Relaxed point defects in Ag2HgSnTe2Se2 (C2)

Each is one defect in a periodic cell, named by the atoms that it adds and removes. Nearby atoms may have rearranged, and its site needn't be the most stable one. Unless it was free, the lattice is the bulk crystal's, which may come from another functional.

Hg in place of one Te atom (Ag12Hg7Se12Sn6Te11, charge +1, atomic moments summing to 0.7 μB), relaxed in r2SCAN+rVV10:
48
Lattice="-8.9951 6.1394 -4.532 -8.9951 -6.1394 -4.532 -8.8399 0 8.7553" pbc="T T T"
Te -15.63 1.633 -4.842
Te -11.204 -4.504 -4.652
Sn -17.902 0.049 -4.653
Ag -13.429 -0.051 -4.587
Sn -9.014 0.116 -4.425
Te -11.282 1.682 -4.367
Ag -9.212 5.907 -4.422
Se -17.89 -1.401 -2.511
Hg -15.646 3.107 -2.456
Se -9.097 -1.472 -2.391
Se -13.462 4.721 -2.423
Ag -15.647 -2.759 -2.272
Se -13.421 -1.391 -2.298
Ag -11.136 3.538 -2.283
Hg -11.338 -3.115 -2.247
Se -4.386 -1.487 -2.174
Hg -6.481 3.026 -2.214
Se -8.781 4.676 -2.199
Ag -6.767 -2.463 -2.138
Te -20.225 1.568 -0.357
Te -15.563 -4.551 -0.152
Ag -17.945 -0.013 -0.232
Sn -22.63 0.061 -0.202
Sn -13.409 0.058 -0.16
Te -11.139 1.647 -0.236
Ag -8.963 -0.069 -0.141
Sn -4.468 -0.011 -0.051
Te -15.705 1.613 -0.11
Ag -13.368 6.006 -0.094
Te -11.198 -4.55 0.092
Te -6.739 1.569 0.121
Ag -20.046 -2.796 1.948
Hg -15.751 -2.678 1.883
Se -22.262 -1.431 1.925
Se -13.386 -1.406 1.985
Hg -19.914 2.997 1.959
Ag -15.525 3.406 1.99
Se -17.806 4.723 1.991
Se -17.969 -1.263 2.124
Hg -11.081 3.157 2.125
Ag -11.09 -2.673 2.191
Se -8.829 -1.384 2.204
Se -13.301 4.702 2.193
Te -15.558 1.642 4.135
Ag -13.414 -0.1 4.338
Hg -16.066 -4.216 4.354
Sn -8.87 0.022 4.372
Te -11.167 1.553 4.398

Hg in place of one Te atom (Ag12Hg7Se12Sn6Te11, charge -1, atomic moments summing to 0.7 μB), loosely relaxed in r2SCAN+rVV10:
48
Lattice="-8.9951 6.1394 -4.532 -8.9951 -6.1394 -4.532 -8.8399 0 8.7553" pbc="T T T"
Te -15.719 1.72 -4.873
Te -11.233 -4.49 -4.757
Ag -13.54 -0.007 -4.674
Sn -17.942 0.032 -4.611
Sn -9.124 0.126 -4.548
Te -11.372 1.749 -4.523
Ag -9.564 5.64 -4.405
Ag -6.856 -2.601 -2.458
Se -17.826 -1.434 -2.489
Ag -11.113 3.694 -2.549
Hg -11.313 -3.04 -2.355
Se -13.462 -1.385 -2.413
Se -9.139 -1.339 -2.406
Hg -15.545 3.151 -2.433
Se -13.45 4.867 -2.365
Se -4.511 -1.407 -2.186
Hg -6.308 2.995 -2.208
Se -8.718 4.615 -2.131
Ag -15.595 -2.921 -1.957
Te -20.255 1.556 -0.468
Te -11.13 1.799 -0.433
Sn -22.636 -0.048 -0.325
Sn -13.326 0.084 -0.273
Te -15.722 1.525 -0.191
Ag -18.048 -0.103 -0.138
Ag -9.017 0.042 -0.109
Ag -13.647 -6.031 -0.036
Te -11.242 -4.537 0
Sn -4.511 0.048 -0.049
Te -6.749 1.66 0.197
Te -15.728 -4.287 0.424
Se -13.314 -1.472 1.744
Ag -19.8 -2.723 1.783
Hg -20.047 3.106 1.782
Se -22.113 -1.458 1.865
Ag -15.529 3.331 1.9
Se -17.834 4.667 1.925
Hg -11.021 3.08 2.038
Ag -10.983 -2.611 2.099
Se -13.273 4.62 2.072
Se -17.66 -1.355 2.153
Se -8.731 -1.302 2.204
Hg -15.227 -2.581 3.482
Ag -13.436 -0.146 4.119
Te -15.615 1.648 4.144
Te -11.178 1.52 4.341
Sn -8.775 0.108 4.387
Hg -16.228 -4.987 4.745

Hg in place of one Sn atom (Ag12Hg7Se12Sn5Te12, charge -2), relaxed in r2SCAN+rVV10:
48
Lattice="-8.9951 6.1394 -4.532 -8.9951 -6.1394 -4.532 -8.8399 0 8.7553" pbc="T T T"
Te -11.224 -4.452 -4.671
Sn -17.96 0.036 -4.671
Te -15.661 1.572 -4.729
Ag -13.427 -0.06 -4.51
Ag -9.005 6.134 -4.529
Te -11.318 1.665 -4.362
Se -17.943 -1.407 -2.536
Se -13.526 4.772 -2.479
Ag -15.646 -2.663 -2.366
Hg -15.647 3.081 -2.397
Hg -6.619 3.07 -2.386
Hg -10.956 -2.952 -2.301
Se -8.927 -1.352 -2.311
Ag -11.217 3.534 -2.345
Se -8.903 4.728 -2.256
Ag -6.73 -2.689 -2.216
Se -13.346 -1.443 -2.247
Se -4.474 -1.363 -2.216
Te -20.086 1.689 -0.358
Te -15.609 -4.512 -0.302
Sn -22.336 0.071 -0.254
Te -11.167 1.666 -0.276
Ag -17.9 -0.05 -0.242
Sn -13.421 0.045 -0.151
Ag -13.426 6.076 -0.161
Sn -4.492 0.082 -0.081
Te -11.234 -4.537 -0.017
Ag -8.959 -0.043 -0.049
Te -15.691 1.635 -0.035
Te -6.759 1.678 0.034
Ag -20.079 -2.714 1.924
Se -13.468 -1.46 1.93
Se -22.325 -1.356 1.89
Se -17.932 4.734 1.927
Hg -15.816 -2.964 2.03
Se -17.877 -1.389 1.976
Ag -11.151 -2.658 2.067
Hg -20.141 3.059 2.084
Hg -11.123 3.103 2.105
Ag -15.623 3.538 2.05
Se -13.307 4.765 2.139
Se -8.86 -1.408 2.21
Te -15.532 1.678 4.049
Ag -13.432 -0.067 4.215
Hg -17.843 0.114 4.205
Sn -8.876 0.045 4.342
Te -15.611 -4.488 4.37
Te -11.193 1.548 4.397

Sn in place of one Se atom (Ag12Hg6Se11Sn7Te12, charge -2), relaxed in r2SCAN+rVV10:
48
Lattice="-8.9951 6.1394 -4.532 -8.9951 -6.1394 -4.532 -8.8399 0 8.7553" pbc="T T T"
Sn -13.049 -1.447 -6.561
Te -15.723 1.615 -4.801
Te -11.152 -4.663 -4.592
Sn -18.008 0.035 -4.633
Te -11.321 1.656 -4.462
Ag -13.535 0.021 -4.312
Ag -15.677 -2.784 -2.517
Se -17.975 -1.46 -2.541
Se -9.009 -1.381 -2.501
Se -13.512 4.726 -2.517
Hg -15.679 3.1 -2.433
Hg -11.143 -2.997 -2.348
Ag -6.72 -2.659 -2.348
Ag -11.296 3.398 -2.301
Se -13.425 -1.437 -2.173
Se -4.437 -1.413 -2.234
Hg -6.516 3.685 -2.191
Se -9.049 4.704 -2.207
Te -20.153 1.703 -0.484
Te -15.76 -4.491 -0.338
Ag -17.982 0.006 -0.32
Sn -22.332 -0.074 -0.212
Ag -9.003 -0.052 -0.21
Te -11.188 1.644 -0.193
Sn -4.542 0.05 -0.115
Sn -13.456 0.052 -0.057
Te -15.731 1.631 -0.075
Te -6.802 1.594 -0.109
Te -11.288 -4.527 -0.026
Se -17.573 -1.337 1.948
Hg -20.02 3.082 1.905
Se -17.88 4.707 1.915
Hg -15.441 -3.069 2.012
Ag -11.073 -2.617 1.985
Se -8.807 -1.409 2.021
Se -13.425 4.828 2
Se -13.345 -1.34 2.11
Ag -15.598 3.351 2.123
Ag -19.629 -2.822 2.157
Hg -11.296 3.181 2.166
Sn -17.841 0.093 4.105
Sn -9.067 0.007 4.241
Ag -4.547 0.015 4.244
Ag -17.722 5.981 4.226
Te -15.604 -4.535 4.334
Ag -13.511 0.099 4.325
Te -15.687 1.776 4.359
Te -11.302 1.771 4.553

Sn in place of one Te atom (Ag12Hg6Se12Sn7Te11, charge -2), loosely relaxed in r2SCAN+rVV10:
48
Lattice="-8.9951 6.1394 -4.532 -8.9951 -6.1394 -4.532 -8.8399 0 8.7553" pbc="T T T"
Te -11.137 -4.527 -4.678
Ag -13.487 -0.004 -4.668
Te -15.7 1.706 -4.725
Sn -17.946 0.053 -4.621
Te -11.277 1.696 -4.487
Ag -9.021 5.964 -4.528
Se -17.914 -1.421 -2.511
Se -13.468 4.793 -2.472
Hg -11.168 -2.992 -2.355
Ag -15.587 -2.65 -2.442
Se -13.35 -1.334 -2.363
Se -9.042 -1.275 -2.418
Ag -11.171 3.555 -2.408
Hg -15.565 3.084 -2.324
Hg -6.489 3.122 -2.283
Ag -6.737 -2.497 -2.236
Se -4.437 -1.351 -2.232
Se -8.842 4.689 -2.188
Te -15.651 -4.454 -0.356
Te -20.159 1.565 -0.412
Sn -22.632 0.182 -0.253
Te -11.156 1.722 -0.305
Ag -17.955 -0.072 -0.216
Sn -13.395 0.049 -0.143
Sn -4.492 0.122 -0.086
Te -11.209 -4.477 0.003
Ag -9.033 -0.034 -0.03
Te -15.731 1.576 -0.024
Te -6.83 1.637 0.02
Se -22.229 -1.398 1.833
Se -13.562 -1.499 1.904
Hg -20.058 3.124 1.86
Se -17.851 4.728 1.877
Ag -19.959 -2.675 2.007
Ag -15.518 3.5 1.982
Se -17.716 -1.382 2.069
Hg -11.162 3.13 2.102
Se -13.284 4.791 2.137
Ag -11.238 -2.616 2.165
Se -8.883 -1.456 2.179
Hg -15.582 -3.426 2.327
Ag -13.38 -0.087 4.143
Sn -17.848 0.097 4.142
Te -15.565 1.684 4.09
Sn -8.87 0.051 4.269
Ag -4.452 0.002 4.39
Te -11.171 1.596 4.426
Sn -15.962 -4.481 4.743

Sn in place of one Te atom (Ag12Hg6Se12Sn7Te11, charge -1, atomic moments summing to 0.6 μB), relaxed in r2SCAN+rVV10:
48
Lattice="-8.9951 6.1394 -4.532 -8.9951 -6.1394 -4.532 -8.8399 0 8.7553" pbc="T T T"
Te -15.66 1.64 -4.771
Te -11.253 -4.502 -4.749
Ag -13.44 -0.063 -4.655
Sn -17.943 0.042 -4.639
Te -11.283 1.688 -4.488
Ag -9.215 5.93 -4.453
Se -17.915 -1.411 -2.518
Se -13.471 4.801 -2.478
Hg -11.22 -3.057 -2.369
Se -9.088 -1.329 -2.445
Hg -15.595 3.134 -2.407
Ag -11.188 3.542 -2.411
Ag -15.632 -2.708 -2.339
Se -13.384 -1.369 -2.35
Se -4.471 -1.418 -2.251
Hg -6.476 3.1 -2.268
Ag -6.815 -2.539 -2.203
Se -8.841 4.649 -2.179
Te -20.168 1.591 -0.407
Te -11.159 1.734 -0.301
Te -15.638 -4.405 -0.179
Ag -17.964 -0.056 -0.208
Sn -13.386 0.082 -0.203
Sn -22.603 0.16 -0.228
Ag -9.027 -0.018 -0.093
Sn -4.526 0.052 -0.117
Te -15.712 1.593 -0.116
Te -11.217 -4.509 -0.007
Te -6.794 1.621 0.053
Se -22.204 -1.428 1.838
Ag -19.896 -2.651 1.923
Se -13.418 -1.39 1.893
Hg -19.994 3.12 1.879
Ag -15.539 3.449 1.944
Se -17.834 4.763 1.908
Ag -11.151 -2.645 2.122
Se -17.678 -1.358 2.065
Hg -11.174 3.172 2.101
Se -13.324 4.795 2.148
Se -8.847 -1.403 2.163
Hg -15.413 -3.159 2.491
Sn -17.851 0.103 4.15
Te -15.569 1.688 4.095
Ag -13.381 -0.043 4.199
Sn -8.838 0.075 4.286
Ag -4.492 0.004 4.395
Te -11.148 1.603 4.401
Sn -16.036 -4.566 4.691

Sn in place of one Ag atom (Ag11Hg6Se12Sn7Te12, charge +3), loosely relaxed in r2SCAN+rVV10:
48
Lattice="-8.9951 6.1394 -4.532 -8.9951 -6.1394 -4.532 -8.8399 0 8.7553" pbc="T T T"
Te -15.759 1.626 -4.832
Te -11.164 -4.445 -4.741
Sn -18.044 0.06 -4.609
Te -11.265 1.675 -4.616
Ag -13.533 0.04 -4.492
Ag -9.044 6.094 -4.436
Se -17.859 -1.372 -2.486
Se -13.446 4.583 -2.481
Ag -15.587 -2.65 -2.39
Se -9.07 -1.387 -2.377
Hg -16.002 2.847 -2.388
Hg -11.177 -3.126 -2.321
Ag -6.785 -2.61 -2.297
Se -13.324 -1.39 -2.329
Hg -6.295 2.87 -2.322
Sn -11.227 3.234 -2.328
Se -4.514 -1.363 -2.221
Se -9.02 4.602 -2.247
Te -15.575 -4.491 -0.347
Te -20.057 1.638 -0.321
Ag -13.398 6.058 -0.261
Ag -17.855 -0.047 -0.153
Sn -13.507 -0.008 -0.196
Ag -8.946 0.036 -0.178
Sn -22.383 0.127 -0.227
Sn -4.393 0.077 -0.094
Te -15.692 1.666 0.042
Te -11.197 1.68 -0.025
Te -11.282 -4.486 0.062
Te -6.701 1.612 0.088
Hg -20.059 3.412 1.799
Ag -20.11 -2.658 1.897
Se -13.428 -1.442 1.932
Se -22.339 -1.301 1.931
Se -17.861 4.867 1.908
Hg -15.632 -3.079 2.04
Ag -15.613 3.612 2.043
Se -17.83 -1.409 2.11
Se -8.873 -1.343 2.106
Se -13.353 4.855 2.137
Ag -11.129 -2.641 2.184
Hg -11.128 3.442 2.389
Te -15.562 1.683 4.016
Ag -13.429 -0.071 4.206
Sn -17.76 0.009 4.252
Sn -8.859 0.102 4.256
Te -15.687 -4.496 4.412
Te -11.206 1.567 4.403

Sn in place of one Ag atom (Ag11Hg6Se12Sn7Te12, charge +1), relaxed in r2SCAN+rVV10:
48
Lattice="-8.9951 6.1394 -4.532 -8.9951 -6.1394 -4.532 -8.8399 0 8.7553" pbc="T T T"
Te -11.125 -4.565 -4.667
Te -15.657 1.645 -4.738
Ag -13.451 -0.022 -4.495
Sn -9.007 0.111 -4.533
Sn -9.072 5.515 -4.534
Te -11.274 1.7 -4.387
Sn -17.93 0.116 -4.348
Se -13.439 4.729 -2.463
Se -8.982 -1.336 -2.41
Hg -15.644 3.135 -2.406
Ag -11.083 3.613 -2.366
Hg -11.066 -3.014 -2.27
Ag -6.758 -2.675 -2.287
Ag -15.686 -2.562 -2.349
Se -13.337 -1.438 -2.282
Hg -6.488 3.052 -2.295
Se -17.972 -1.343 -2.245
Se -4.509 -1.337 -2.234
Se -8.786 4.675 -1.818
Te -20.205 1.733 -0.398
Te -15.623 -4.481 -0.348
Sn -22.381 0.029 -0.251
Te -11.224 1.723 -0.298
Sn -13.44 0.052 -0.171
Ag -8.965 0.145 -0.207
Ag -13.473 6.071 -0.161
Te -15.705 1.651 -0.072
Te -11.261 -4.54 0.022
Sn -4.496 0.035 -0.046
Ag -18.001 0.108 -0.007
Te -6.692 1.697 0.094
Se -17.944 4.626 1.486
Se -22.276 -1.356 1.924
Se -13.471 -1.426 1.949
Se -8.855 -1.373 1.944
Hg -15.662 -3.059 2.039
Ag -20.031 -2.729 1.966
Ag -11.132 -2.606 2.023
Hg -20.227 3.101 2.002
Ag -15.607 3.555 1.976
Se -17.816 -1.379 2.134
Hg -11.103 3.122 2.083
Se -13.331 4.759 2.141
Sn -8.915 0.101 4.044
Te -15.601 1.736 4.058
Ag -13.45 -0.02 4.196
Te -15.781 -4.622 4.392
Te -11.209 1.603 4.393

Sn in place of one Ag atom (Ag11Hg6Se12Sn7Te12, charge +2, atomic moments summing to 0.7 μB), loosely relaxed in r2SCAN+rVV10:
48
Lattice="-8.9951 6.1394 -4.532 -8.9951 -6.1394 -4.532 -8.8399 0 8.7553" pbc="T T T"
Te -15.704 1.682 -4.762
Te -11.19 -4.512 -4.704
Sn -17.945 0.073 -4.592
Te -11.274 1.58 -4.57
Ag -13.567 -0.016 -4.488
Ag -9.035 6.071 -4.373
Se -17.882 -1.368 -2.467
Se -13.668 4.682 -2.5
Ag -15.623 -2.664 -2.39
Se -9.038 -1.424 -2.407
Hg -15.98 2.991 -2.353
Hg -6.357 2.98 -2.359
Sn -11.224 3.432 -2.36
Hg -11.177 -3.113 -2.317
Ag -6.748 -2.652 -2.313
Se -13.348 -1.419 -2.303
Se -4.488 -1.378 -2.218
Se -8.772 4.646 -2.169
Te -15.606 -4.506 -0.349
Te -20.069 1.672 -0.342
Ag -17.89 -0.03 -0.151
Sn -13.501 0.011 -0.186
Ag -8.911 0.004 -0.214
Sn -22.35 0.106 -0.248
Ag -13.404 6.075 -0.248
Sn -4.486 0.081 -0.099
Te -11.182 1.631 -0.118
Te -11.237 -4.53 0.046
Te -15.708 1.664 0.025
Te -6.741 1.668 0.03
Se -13.464 -1.424 1.944
Se -22.284 -1.31 1.913
Hg -20.045 3.302 1.905
Se -17.885 4.851 1.938
Hg -15.625 -3.089 2.027
Ag -20.067 -2.694 1.967
Ag -15.62 3.613 2.039
Ag -11.178 -2.644 2.133
Se -17.805 -1.419 2.089
Se -8.942 -1.315 2.116
Se -13.336 4.823 2.123
Hg -11.121 3.324 2.242
Te -15.558 1.673 4.018
Ag -13.401 -0.061 4.228
Sn -17.759 0.004 4.229
Sn -8.902 0.093 4.288
Te -15.662 -4.524 4.389
Te -11.206 1.617 4.408

Sn in place of one Hg atom (Ag12Hg5Se12Sn7Te12, charge +2), relaxed in r2SCAN+rVV10:
48
Lattice="-8.9951 6.1394 -4.532 -8.9951 -6.1394 -4.532 -8.8399 0 8.7553" pbc="T T T"
Te -11.231 -4.446 -4.68
Sn -17.864 0.008 -4.657
Te -15.638 1.641 -4.707
Ag -13.448 -0.064 -4.646
Ag -8.996 6.133 -4.53
Te -11.306 1.661 -4.443
Se -17.903 -1.409 -2.52
Ag -15.625 -2.712 -2.447
Se -9.066 -1.397 -2.42
Se -13.473 4.75 -2.431
Sn -11.193 -2.918 -2.344
Se -13.326 -1.407 -2.306
Hg -15.638 3.117 -2.344
Hg -6.707 3.116 -2.316
Ag -11.195 3.497 -2.339
Se -8.921 4.748 -2.271
Ag -6.749 -2.681 -2.243
Se -4.468 -1.398 -2.187
Te -20.076 1.63 -0.405
Te -15.639 -4.48 -0.33
Sn -22.355 0.053 -0.28
Te -11.124 1.682 -0.26
Ag -17.889 -0.051 -0.226
Sn -13.37 0.091 -0.058
Ag -13.457 6.112 -0.12
Te -11.216 -4.496 -0.023
Ag -9.016 -0.078 -0.019
Sn -4.557 0.01 -0.041
Te -15.677 1.598 -0.038
Te -6.812 1.599 0.003
Se -22.368 -1.421 1.832
Hg -20.074 3.113 1.942
Se -17.912 4.761 1.943
Hg -15.597 -3.071 2.045
Ag -20.065 -2.631 1.964
Se -17.793 -1.411 2.045
Se -13.441 -1.411 2.007
Ag -15.623 3.505 2.034
Ag -11.17 -2.642 2.099
Hg -11.1 3.112 2.136
Se -13.321 4.733 2.12
Se -8.865 -1.438 2.221
Sn -17.888 0.101 4.106
Te -15.593 1.639 4.092
Ag -13.399 -0.039 4.298
Sn -8.902 0.051 4.327
Te -15.626 -4.499 4.398
Te -11.189 1.611 4.458

Hg in place of one Ag atom (Ag31Hg17Se32Sn16Te32, charge +1), relaxed in r2SCAN+rVV10:
128
Lattice="-8.8399 12.2788 8.7553 8.8399 12.2788 -8.7553 -9.0468 12.2788 -8.9611" pbc="T T T"
Ag -0.218 24.545 -17.701
Se -0.156 23.162 -15.411
Te -2.363 20.056 -13.432
Ag -0.165 18.414 -13.279
Sn -4.627 18.473 -13.332
Ag -4.627 24.549 -13.332
Te 2.046 20.052 -13.152
Te -2.421 26.194 -13.183
Se -4.629 17.028 -11.196
Se -4.627 29.303 -11.216
Hg -6.819 15.437 -11.143
Hg 2.103 15.433 -11.056
Ag -2.369 15.749 -11.088
Se 4.312 17.013 -11.102
Hg -2.342 21.57 -11.108
Se -0.153 23.168 -11.149
Se -0.101 17.02 -10.986
Se -4.555 23.156 -11.04
Te -6.777 20.074 -9.09
Te -2.305 13.919 -8.992
Te 2.148 20.069 -8.964
Ag -9.029 24.584 -8.964
Te -2.307 26.202 -8.996
Sn -9.048 30.751 -8.957
Te -6.777 32.327 -9.032
Sn -4.58 12.353 -8.877
Te 6.632 13.914 -8.908
Ag -4.576 18.42 -8.904
Sn -9.009 18.456 -8.934
Sn -0.108 18.464 -8.852
Sn -4.567 24.612 -8.916
Ag -0.108 24.56 -8.863
Ag -4.587 30.677 -8.904
Ag -0.114 12.269 -8.836
Sn 4.363 12.334 -8.8
Te -6.854 13.919 -8.813
Ag 4.295 18.377 -8.799
Te -2.365 20.056 -8.773
Te -6.822 26.209 -8.821
Te 2.093 13.912 -8.726
Se -4.571 10.875 -6.768
Hg -11.247 15.387 -6.774
Se -9.054 17.015 -6.806
Se -4.566 23.183 -6.765
Hg -11.254 27.758 -6.773
Se -9.039 29.307 -6.821
Hg -6.789 9.312 -6.718
Ag -2.313 9.59 -6.674
Se 4.373 10.889 -6.665
Hg -2.307 15.447 -6.671
Ag -6.782 15.738 -6.717
Se -0.098 17.03 -6.713
Hg -6.676 21.513 -6.734
Ag -2.311 21.878 -6.681
Se -8.966 23.153 -6.671
Ag -6.782 28.027 -6.719
Hg 2.174 9.314 -6.625
Ag 6.631 9.602 -6.575
Se -0.053 10.871 -6.554
Ag 2.158 15.738 -6.636
Se -4.525 17.025 -6.612
Hg 2.078 21.52 -6.613
Se -0.054 23.175 -6.562
Se -4.519 29.299 -6.604
Se 4.434 17.006 -6.515
Te -2.254 7.766 -4.566
Te -6.724 13.915 -4.613
Te -2.265 20.06 -4.57
Te -6.745 26.179 -4.63
Sn -4.53 6.192 -4.473
Sn -8.992 12.335 -4.526
Ag -4.523 12.274 -4.486
Te 2.224 13.921 -4.525
Ag -8.933 18.387 -4.522
Sn -4.518 18.462 -4.476
Te -11.186 20.012 -4.539
Ag -13.499 24.584 -4.543
Sn -9.028 24.626 -4.518
Ag -4.531 24.556 -4.455
Ag -0.057 6.121 -4.416
Sn -0.049 12.352 -4.448
Ag -0.066 18.421 -4.419
Sn 4.385 18.454 -4.392
Te -6.774 20.069 -4.379
Te -11.282 26.213 -4.445
Te 2.146 7.766 -4.308
Te -2.322 13.919 -4.344
Te 2.151 20.069 -4.255
Te -2.325 26.198 -4.344
Ag -15.698 21.891 -2.351
Se -8.983 23.166 -2.397
Ag -2.258 3.462 -2.253
Hg -2.224 9.407 -2.325
Ag -6.738 9.604 -2.321
Ag 2.234 9.615 -2.255
Se -0.02 10.92 -2.296
Hg -6.719 15.436 -2.288
Ag -11.205 15.743 -2.344
Ag -2.254 15.75 -2.263
Se -4.521 17.024 -2.339
Ag -6.72 21.883 -2.276
Se -13.444 23.189 -2.266
Se -0.067 23.159 -2.284
Se -4.477 10.885 -2.172
Hg 2.201 15.436 -2.199
Se -8.936 17.013 -2.224
Hg -2.268 21.565 -2.235
Hg -11.228 21.69 -2.245
Se -4.465 23.162 -2.173
Se 0.003 4.743 -2.108
Se 0.006 17.026 -2.13
Te -6.678 20.055 -0.187
Sn -4.44 12.351 -0.057
Te -2.187 13.939 -0.137
Sn -8.94 18.471 -0.099
Te -2.284 7.727 -0.034
Te -6.724 13.902 0.045
Ag -4.477 18.414 -0.042
Te -11.218 20.038 -0.01
Te -2.269 20.052 0.094
Se -8.946 17.026 2.036
Se -4.495 10.888 2.107
Hg -11.148 15.446 2.084
Ag -6.686 15.746 2.123
Hg -2.211 9.491 2.191
Se -4.427 17.024 2.25
Te -6.65 13.929 4.238
Sn -8.904 12.328 4.341

Ag in place of one Hg atom (Ag33Hg15Se32Sn16Te32, charge -1), relaxed in r2SCAN+rVV10:
128
Lattice="-8.8399 12.2788 8.7553 8.8399 12.2788 -8.7553 -9.0468 12.2788 -8.9611" pbc="T T T"
Se -0.168 23.176 -15.402
Te -2.366 20.055 -13.421
Ag -0.169 18.41 -13.274
Sn -4.623 18.459 -13.326
Ag -4.587 24.564 -13.324
Sn -0.213 24.628 -13.26
Te -2.421 26.226 -13.321
Te 2.054 20.04 -13.154
Se -4.634 16.999 -11.201
Hg -6.782 27.725 -11.184
Se -4.609 29.313 -11.201
Ag -2.36 15.727 -11.104
Se 4.338 17.021 -11.081
Hg -2.34 21.605 -11.097
Se -0.135 23.151 -11.137
Hg 2.144 15.439 -11.025
Se -0.092 17.006 -10.983
Se -4.571 23.15 -11.031
Te -6.775 20.073 -9.073
Te -2.306 13.903 -8.995
Ag -9.052 24.544 -8.952
Te -2.319 26.198 -9.024
Te -6.79 32.33 -9.029
Sn -4.582 12.328 -8.907
Sn -9.014 18.449 -8.925
Ag -4.597 18.406 -8.905
Sn -0.105 18.466 -8.859
Te 2.164 20.047 -8.946
Sn -4.573 24.6 -8.902
Ag -0.12 24.552 -8.857
Ag -4.582 30.686 -8.904
Sn 4.423 12.352 -8.83
Te -6.851 13.9 -8.806
Te 6.626 13.957 -8.773
Te -2.376 20.042 -8.781
Te -6.841 26.186 -8.847
Ag 8.788 12.297 -8.749
Te 2.113 13.885 -8.726
Ag 4.35 18.382 -8.737
Se -4.58 10.871 -6.778
Se -9.039 16.979 -6.846
Se -4.57 23.158 -6.765
Se -9.046 29.299 -6.825
Hg -6.828 9.332 -6.712
Ag -2.31 9.599 -6.682
Se 4.381 10.902 -6.683
Hg -2.307 15.45 -6.676
Ag -6.779 15.735 -6.707
Se -0.105 17.023 -6.722
Hg -6.774 21.562 -6.73
Ag -2.311 21.86 -6.68
Se -8.994 23.144 -6.658
Ag -6.785 27.999 -6.747
Hg 2.211 9.327 -6.642
Ag 6.628 9.603 -6.574
Se -0.042 10.868 -6.55
Ag 2.153 15.731 -6.647
Se -4.518 17.018 -6.604
Se -0.053 23.156 -6.559
Se -4.518 29.278 -6.608
Se 4.414 16.975 -6.482
Te -11.218 20.02 -4.682
Te -2.266 7.776 -4.569
Te -6.746 13.886 -4.62
Ag -9.001 18.384 -4.586
Te -2.255 20.045 -4.561
Te -6.732 26.196 -4.616
Sn -4.522 6.171 -4.476
Ag -4.54 12.26 -4.472
Te 2.223 13.897 -4.535
Sn -4.523 18.466 -4.471
Sn -8.99 24.602 -4.532
Ag -4.52 24.556 -4.471
Te -11.261 26.184 -4.451
Ag -0.059 6.135 -4.422
Sn -0.049 12.328 -4.423
Te -2.325 13.904 -4.351
Ag -0.044 18.406 -4.423
Sn 4.385 18.449 -4.405
Te -6.797 20.041 -4.398
Te 2.16 7.769 -4.319
Te 2.143 20.069 -4.273
Te -2.312 26.197 -4.318
Ag -11.2 15.681 -2.441
Hg -11.215 21.558 -2.374
Ag -15.68 21.878 -2.382
Se -9.007 23.149 -2.402
Ag -6.72 9.588 -2.308
Se -0.054 10.879 -2.289
Hg -6.757 15.436 -2.324
Ag -2.264 15.73 -2.258
Se -4.532 17.011 -2.343
Hg -2.272 21.608 -2.252
Ag -6.74 21.869 -2.303
Se -13.414 23.154 -2.282
Se -0.053 23.163 -2.287
Hg 2.162 3.167 -2.166
Ag -2.26 3.403 -2.16
Hg -2.245 9.277 -2.22
Ag 2.21 9.597 -2.227
Se -4.456 10.869 -2.17
Se -8.96 17.016 -2.247
Se -4.486 23.148 -2.192
Se -0.015 4.754 -2.129
Se 0.01 16.997 -2.127
Te -6.686 20.042 -0.195
Te -2.211 13.909 -0.14
Sn -8.949 18.449 -0.101
Ag -4.471 18.415 -0.054
Ag -8.94 24.539 -0.098
Sn -4.479 12.323 -0.041
Te -6.74 13.914 0.028
Sn -0.005 18.461 -0.005
Te -11.205 20.05 -0.022
Te -2.256 7.736 0.092
Te -2.263 20.055 0.076
Se -8.945 17.005 2.036
Hg -6.683 9.284 2.138
Se -4.469 10.869 2.087
Hg -11.146 15.395 2.082
Ag -6.678 15.722 2.139
Ag -2.212 3.294 2.191
Ag -2.207 9.567 2.176
Hg -2.206 15.444 2.182
Se -4.418 17.018 2.25
Sn -8.898 12.322 4.331
Te -6.631 13.909 4.256
Ag -4.431 12.266 4.382
